Relaxed structures: Pt(001) on MgWO4(010) (wolframite structure)

The metal film is strained to fit the substrate, and the learned potential PET-MAD placed it. DFT then relaxed the substrate's upper half and the film's two nearest planes, with the rest of the film rigid.

The substrate's slab alone (16 Mg, 64 O and 16 W atoms), relaxed in r2SCAN+rVV10:
96
Lattice="-9.8211 0 0 -4.8342 -9.3366 0 0 0 29.3098" pbc="T T F"
O -11.848 -8.118 5.506
O -6.937 -8.118 5.506
O -10.111 -5.864 5.5
O -5.2 -5.864 5.5
O -6.975 -3.45 5.506
O -2.065 -3.45 5.506
O -10.149 -1.196 5.5
O -5.238 -1.196 5.5
Mg -13.415 -9.325 6.029
Mg -8.504 -9.325 6.029
Mg -8.542 -4.656 6.029
Mg -3.632 -4.656 6.029
W -10.98 -6.986 6.571
W -6.07 -6.986 6.571
W -11.018 -2.318 6.571
W -6.108 -2.318 6.571
O -9.471 -8.025 7.076
O -4.56 -8.025 7.076
O -12.495 -5.964 7.076
O -7.585 -5.964 7.076
O -9.509 -3.357 7.076
O -4.599 -3.357 7.076
O -7.623 -1.295 7.076
O -2.712 -1.295 7.076
O -11.914 -8.019 8.265
O -7.003 -8.019 8.265
O -10.065 -5.981 8.261
O -5.154 -5.981 8.261
O -7.042 -3.351 8.265
O -2.131 -3.351 8.265
O -10.103 -1.312 8.261
O -5.192 -1.312 8.261
W -13.444 -7.005 8.715
W -8.533 -7.005 8.715
W -8.571 -2.337 8.715
W -3.661 -2.337 8.715
Mg -11.011 -4.668 9.537
Mg -6.1 -4.668 9.537
Mg -6.138 0 9.537
Mg -1.228 0 9.537
O -9.269 -8.203 9.819
O -4.358 -8.203 9.819
O -12.714 -5.802 9.819
O -7.804 -5.802 9.819
O -9.307 -3.535 9.819
O -4.396 -3.535 9.819
O -7.842 -1.134 9.819
O -2.931 -1.134 9.819
O -11.724 -8.203 11.195
O -6.813 -8.203 11.195
O -10.259 -5.802 11.195
O -5.348 -5.802 11.195
O -6.852 -3.535 11.195
O -1.941 -3.535 11.195
O -10.297 -1.133 11.195
O -5.387 -1.133 11.195
Mg -8.555 -4.668 11.476
Mg -3.645 -4.668 11.476
Mg -8.594 0 11.476
Mg -3.683 0 11.476
W -10.992 -7.001 12.298
W -6.082 -7.001 12.298
W -6.12 -2.333 12.298
W -1.209 -2.333 12.298
O -9.461 -8.023 12.75
O -4.55 -8.023 12.75
O -12.522 -5.984 12.748
O -7.612 -5.984 12.748
O -9.499 -3.355 12.75
O -4.589 -3.355 12.75
O -7.65 -1.316 12.748
O -2.739 -1.316 12.748
O -11.939 -8.037 13.937
O -7.028 -8.037 13.937
O -10.05 -5.976 13.936
O -5.14 -5.976 13.936
O -7.066 -3.369 13.937
O -2.156 -3.369 13.937
O -10.088 -1.308 13.936
O -5.178 -1.308 13.936
W -8.541 -7.011 14.442
W -3.63 -7.011 14.442
W -8.579 -2.343 14.442
W -3.668 -2.343 14.442
Mg -11.016 -4.675 14.98
Mg -6.106 -4.675 14.98
Mg -6.144 -0.006 14.98
Mg -1.233 -0.006 14.98
O -9.41 -8.135 15.508
O -4.499 -8.135 15.508
O -12.583 -5.882 15.505
O -7.672 -5.882 15.505
O -9.448 -3.467 15.508
O -4.538 -3.467 15.508
O -7.711 -1.214 15.505
O -2.8 -1.214 15.505

The strained film alone (48 Pt atoms), relaxed in r2SCAN+rVV10:
48
Lattice="-9.8211 0 0 -4.8342 -9.3366 0 0 0 29.3098" pbc="T T F"
Pt -5.667 -9.139 17.857
Pt -9.357 -8.361 17.857
Pt -13.046 -7.583 17.857
Pt -6.914 -6.805 17.857
Pt -10.604 -6.027 17.857
Pt -4.472 -5.249 17.857
Pt -8.161 -4.471 17.857
Pt -2.029 -3.692 17.857
Pt -5.718 -2.914 17.857
Pt -9.408 -2.136 17.857
Pt -3.276 -1.358 17.857
Pt -6.965 -0.58 17.857
Pt -7.511 -8.747 19.782
Pt -11.2 -7.969 19.782
Pt -5.068 -7.191 19.782
Pt -8.758 -6.413 19.782
Pt -12.447 -5.635 19.782
Pt -6.315 -4.857 19.782
Pt -10.005 -4.079 19.782
Pt -3.873 -3.301 19.782
Pt -7.562 -2.523 19.782
Pt -1.43 -1.745 19.782
Pt -5.119 -0.967 19.782
Pt -8.809 -0.189 19.782
Pt -5.664 -9.132 21.723
Pt -9.354 -8.354 21.723
Pt -13.043 -7.576 21.723
Pt -6.911 -6.798 21.723
Pt -10.6 -6.02 21.723
Pt -4.468 -5.242 21.723
Pt -8.158 -4.464 21.723
Pt -2.026 -3.686 21.723
Pt -5.715 -2.908 21.723
Pt -9.405 -2.13 21.723
Pt -3.273 -1.352 21.723
Pt -6.962 -0.574 21.723
Pt -7.509 -8.743 23.686
Pt -11.198 -7.965 23.686
Pt -5.066 -7.187 23.686
Pt -8.756 -6.409 23.686
Pt -12.445 -5.631 23.686
Pt -6.313 -4.853 23.686
Pt -10.002 -4.075 23.686
Pt -3.871 -3.297 23.686
Pt -7.56 -2.519 23.686
Pt -1.428 -1.741 23.686
Pt -5.117 -0.963 23.686
Pt -8.807 -0.185 23.686
